Relaxed structures: amorphous Si75Li25 oxide

A learned potential made each cell by melting and quenching, and DFT then relaxed it at 0 K.

A cell of the glass, with its volume free (Li8O60Si28), relaxed in r2SCAN+rVV10:
96
Lattice="10.9877 0 0 0 10.9877 0 0 0 10.9877" pbc="T T T"
O 8.862 1.136 0.106
O 2.462 2.031 0.212
O 5.182 3.563 0.495
O 10.296 5.4 0.456
Si 2.109 8.356 0.545
O 1.508 6.856 0.723
O 10.859 2.66 0.869
Li 7.064 3.627 1.02
O 0.934 9.392 0.965
O 5.497 9.961 1.019
O 9.251 9.763 1.074
Si 9.459 2.024 1.402
Li 3.685 2.876 1.367
Si 0.152 6.307 1.456
O 3.425 8.428 1.485
O 10.19 7.57 1.806
Si 10.54 9.129 1.792
O 8.306 2.799 2.18
Si 4.568 9.316 2.206
O 10.009 1.017 2.579
Li 7.122 7.027 2.75
O 0.449 5.614 2.877
O 5.53 8.394 3.148
O 3.826 10.424 3.099
O 1.624 0.761 3.248
O 10.824 9.736 3.263
Si 0.099 0.334 3.53
O 7.106 5.349 3.45
Li 7.452 1.221 3.646
Li 8.632 4.125 3.551
O 3.857 1.94 3.893
O 7.954 8.43 3.931
Si 3.047 0.523 3.972
O 6.464 10.7 4.138
O 4.737 4.397 4.272
Si 6.487 9.156 4.311
Si 10.879 5.904 4.406
O 10.337 7.446 4.524
Si 6.291 4.77 4.675
Si 3.829 3.229 4.891
O 9.858 4.786 4.86
O 10.841 0.646 5.091
O 6.919 3.289 5.111
O 2.287 3.671 5.083
Si 9.076 8.213 5.117
O 1.213 6.017 5.366
O 2.829 0.102 5.536
O 8.347 1.225 5.492
O 6.118 8.436 5.756
O 9.306 9.665 5.82
Si 9.555 0.265 5.988
O 6.245 5.749 5.996
Si 1.862 4.801 6.163
O 8.416 7.245 6.24
Si 7.498 2.362 6.34
O 4.313 2.891 6.389
Si 6.816 7.173 6.528
Li 9.559 4.425 6.708
O 3.165 5.319 6.999
O 6.311 1.467 7.084
Si 2.721 10.805 7.12
O 0.791 4.178 7.247
O 8.326 3.182 7.393
O 9.822 0.677 7.526
O 3.281 9.339 7.476
Si 4.877 1.996 7.577
O 1.239 10.8 7.773
O 3.694 0.893 7.927
O 6.678 7.328 8.129
Si 3.118 5.871 8.528
Si 10.925 0.268 8.637
Si 0.595 4.822 8.748
O 4.027 7.188 8.682
O 10.007 5.119 8.848
O 1.532 6.157 8.801
Si 3.695 8.744 8.913
O 5.049 2.74 9.01
Li 8.386 2.659 9.174
O 4.937 9.651 9.449
O 0.402 1.467 9.569
O 3.602 4.78 9.603
O 6.087 5.229 9.572
Si 6.781 6.677 9.602
O 10.081 10.229 9.596
O 1.085 3.866 9.912
Li 3.662 1.402 9.956
Si 5.017 4.086 10.003
O 2.515 8.8 10.025
O 8.293 6.512 10.137
O 7.445 10.079 10.187
Si 9.182 5.157 10.29
O 8.345 3.852 10.556
Si 6.053 9.364 10.599
Si 1.011 2.463 10.715
O 6.163 7.743 10.691
Si 8.917 10.546 10.702

A cell of the glass, with its volume free (Li10O63Si29), relaxed in r2SCAN+rVV10:
102
Lattice="11.0564 0 0 0 11.0564 0 0 0 11.0564" pbc="T T T"
Si 4.771 3.137 0.007
Li 6.09 10.662 0.148
O 8.883 7.455 0.158
Si 8.29 8.954 0.202
O 5.617 6.625 0.251
Si 10.311 6.737 0.346
O 7.933 0.97 0.365
O 5.141 1.621 0.48
O 6.083 3.97 0.537
O 0.396 7.858 0.667
Li 7.555 2.718 0.765
O 3.489 3.673 0.822
O 6.952 9.161 0.998
O 9.398 9.897 0.969
Si 3.99 0.624 1.104
Li 5.315 8.326 1.089
Si 2.022 4.252 1.159
Si 6.117 5.486 1.21
O 1.281 10.198 1.191
O 4.494 10.196 1.292
Si 8.891 0.312 1.458
O 1.04 3.049 1.64
O 9.344 3.411 1.633
O 10.318 1.059 1.728
O 7.686 5.519 1.683
O 10.256 5.809 1.678
Si 0.936 8.784 1.875
Si 10.68 2.545 2.175
Si 9.033 4.915 2.251
O 2.155 5.374 2.328
O 3.546 1.284 2.522
O 2.294 8.057 2.505
O 5.297 5.436 2.615
O 8.085 0.291 2.934
Li 6.872 9.163 2.914
Li 3.893 9.299 2.871
O 5.315 8.101 3.045
O 10.934 8.831 3.094
Si 2.271 6.604 3.362
O 5.972 1.815 3.552
Si 5.197 6.653 3.695
O 10.698 2.697 3.795
Si 4.377 1.644 3.851
O 9.003 4.677 3.85
Si 7.353 1.149 4.12
O 3.629 6.514 4.258
O 0.904 6.711 4.257
O 9.276 7.172 4.348
Si 10.758 7.823 4.367
O 3.664 2.945 4.506
O 8.276 2.322 4.726
Si 9.507 3.365 4.675
O 6.455 6.39 4.767
O 4.271 0.349 4.854
O 7.417 8.746 4.892
Si 7.869 7.179 5.234
O 6.986 0.178 5.349
O 2.115 10.118 5.452
O 10.956 8.698 5.716
Si 2.963 3.039 5.98
Si 3.197 0.119 6.052
O 1.559 3.835 6.084
O 10.005 3.775 6.142
Si 7.143 9.81 6.081
O 2.511 1.536 6.363
Si 1.035 9.506 6.529
O 8.108 6.746 6.737
O 4.107 3.608 6.946
O 5.859 9.355 6.938
Li 6.386 5.898 6.985
O 8.401 9.803 7.048
Si 0.279 3.714 7.088
O 0.554 10.82 7.342
O 1.945 8.502 7.405
O 3.786 10.705 7.473
O 0.151 2.322 7.944
Li 9.683 6.81 7.988
O 0.264 4.982 8.088
Si 5.014 9.931 8.22
O 5.116 5.618 8.279
Si 11.013 0.8 8.438
Si 4.124 4.386 8.39
O 10.307 8.677 8.49
Si 9.146 9.738 8.465
O 9.464 0.322 8.651
O 2.587 4.667 8.768
Si 2.634 8.363 8.848
O 4.253 8.553 8.855
O 5.808 10.762 9.284
Si 1.254 5.484 9.386
O 2.027 6.992 9.422
O 4.66 3.263 9.479
Li 5.258 6.905 9.548
Li 7.564 0.504 9.589
O 8.121 9.475 9.711
Li 0.393 8.164 9.774
O 0.575 0.579 9.921
O 10.734 6.253 9.932
O 2.008 9.489 9.855
Si 1.651 10.789 10.764
O 1.343 4.848 10.907
O 2.823 0.779 11.045
